Relaxed crystal structures

Ni6U2O11 (P4/mmm), relaxed in r2SCAN+U:
{"group": "P4/mmm", "cell": {"a": 4.203, "c": 13.197}, "sites": [["Ni", "1a", 0, 0, 0], ["Ni", "1c", 0.5, 0.5, 0], ["O", "2f", 0, 0.5, 0], ["Ni", "4i", 0, 0.5, 0.1591], ["O", "2g", 0, 0, 0.1626], ["O", "2h", 0.5, 0.5, 0.1515], ["O", "4i", 0, 0.5, 0.3185], ["U", "2g", 0, 0, 0.3416], ["O", "1b", 0, 0, 0.5]]}

Ni3UO6 (I4/mmm), relaxed in r2SCAN+U:
{"group": "I4/mmm", "cell": {"a": 4.19, "c": 25.606}, "sites": [["Ni", "2a", 0, 0, 0], ["Ni", "2b", 0, 0, 0.5], ["O", "4c", 0, 0.5, 0], ["Ni", "8g", 0, 0.5, 0.0823], ["O", "4e", 0, 0, 0.0863], ["O", "4e", 0, 0, 0.4222], ["O", "8g", 0, 0.5, 0.1625], ["U", "4e", 0, 0, 0.1784], ["O", "4e", 0, 0, 0.2499]]}

Mg4Ni2U2O11 (P4/mmm), relaxed in r2SCAN+U:
{"group": "P4/mmm", "cell": {"a": 4.194, "c": 13.449}, "sites": [["Ni", "1a", 0, 0, 0], ["Ni", "1c", 0.5, 0.5, 0], ["O", "2f", 0, 0.5, 0], ["Mg", "4i", 0, 0.5, 0.1563], ["O", "2g", 0, 0, 0.1673], ["O", "2h", 0.5, 0.5, 0.1494], ["O", "4i", 0, 0.5, 0.3171], ["U", "2g", 0, 0, 0.3443], ["O", "1b", 0, 0, 0.5]]}

Mg4Ni2U2O11 (I4/mmm), relaxed in r2SCAN+U:
{"group": "I4/mmm", "cell": {"a": 4.195, "c": 26.931}, "sites": [["O", "2a", 0, 0, 0], ["U", "4e", 0, 0, 0.0778], ["O", "8g", 0, 0.5, 0.0918], ["O", "4e", 0, 0, 0.1651], ["Mg", "8g", 0, 0.5, 0.1717], ["Ni", "4e", 0, 0, 0.2498], ["O", "4d", 0, 0.5, 0.25], ["O", "4e", 0, 0, 0.3234]]}

Ni6U2O11 (I4/mmm), relaxed in r2SCAN+U:
{"group": "I4/mmm", "cell": {"a": 4.204, "c": 26.428}, "sites": [["O", "2a", 0, 0, 0], ["U", "4e", 0, 0, 0.0791], ["O", "8g", 0, 0.5, 0.091], ["O", "4e", 0, 0, 0.1678], ["Ni", "8g", 0, 0.5, 0.1706], ["Ni", "4e", 0, 0, 0.2497], ["O", "4d", 0, 0.5, 0.25], ["O", "4e", 0, 0, 0.3248]]}

Ni6Pa2O11 (I4/mmm), relaxed in r2SCAN+U:
{"group": "I4/mmm", "cell": {"a": 4.222, "c": 26.721}, "sites": [["O", "2a", 0, 0, 0], ["Pa", "4e", 0, 0, 0.0795], ["O", "8g", 0, 0.5, 0.093], ["O", "4e", 0, 0, 0.1687], ["Ni", "8g", 0, 0.5, 0.1718], ["Ni", "4e", 0, 0, 0.2496], ["O", "4d", 0, 0.5, 0.25], ["O", "4e", 0, 0, 0.3239]]}

LaNiReO6 (P21/m), relaxed in r2SCAN+U:
{"group": "P2_1/m", "cell": {"a": 5.444, "b": 5.409, "c": 7.874, "beta": 90.81}, "sites": [["La", "2e", 0.2487, 0.25, 0.4979], ["Ni", "2e", 0.7434, 0.25, 0.2437], ["Re", "2e", 0.7544, 0.25, 0.7784], ["O", "2e", 0.6893, 0.25, 0.9924], ["O", "2e", 0.8114, 0.25, 0.5017], ["O", "4f", 0.0168, 0.5088, 0.2338], ["O", "4f", 0.4867, 0.5141, 0.2947]]}

Ni6V2O11 (R-3), relaxed in r2SCAN+U:
{"group": "R-3", "cell": {"a": 5.156, "c": 29.181}, "sites": [["O", "3a", 0, 0, 0], ["O", "6c", 0, 0, 0.3333], ["Ni", "18f", 0.6569, 0.0005, 0.0416], ["O", "18f", 0.3107, -0.0019, 0.0809], ["V", "6c", 0, 0, 0.109], ["O", "6c", 0, 0, 0.1631]]}

LaNiReO6 (P21/m), relaxed in PBEsol:
{"group": "P2_1/m", "cell": {"a": 5.393, "b": 5.361, "c": 7.761, "beta": 90.61}, "sites": [["La", "2e", 0.2487, 0.25, 0.4985], ["Ni", "2e", 0.7441, 0.25, 0.2425], ["Re", "2e", 0.7555, 0.25, 0.777], ["O", "2e", 0.6969, 0.25, 0.997], ["O", "2e", 0.8036, 0.25, 0.5015], ["O", "4f", 0.0113, 0.5052, 0.2384], ["O", "4f", 0.4901, 0.5104, 0.2924]]}
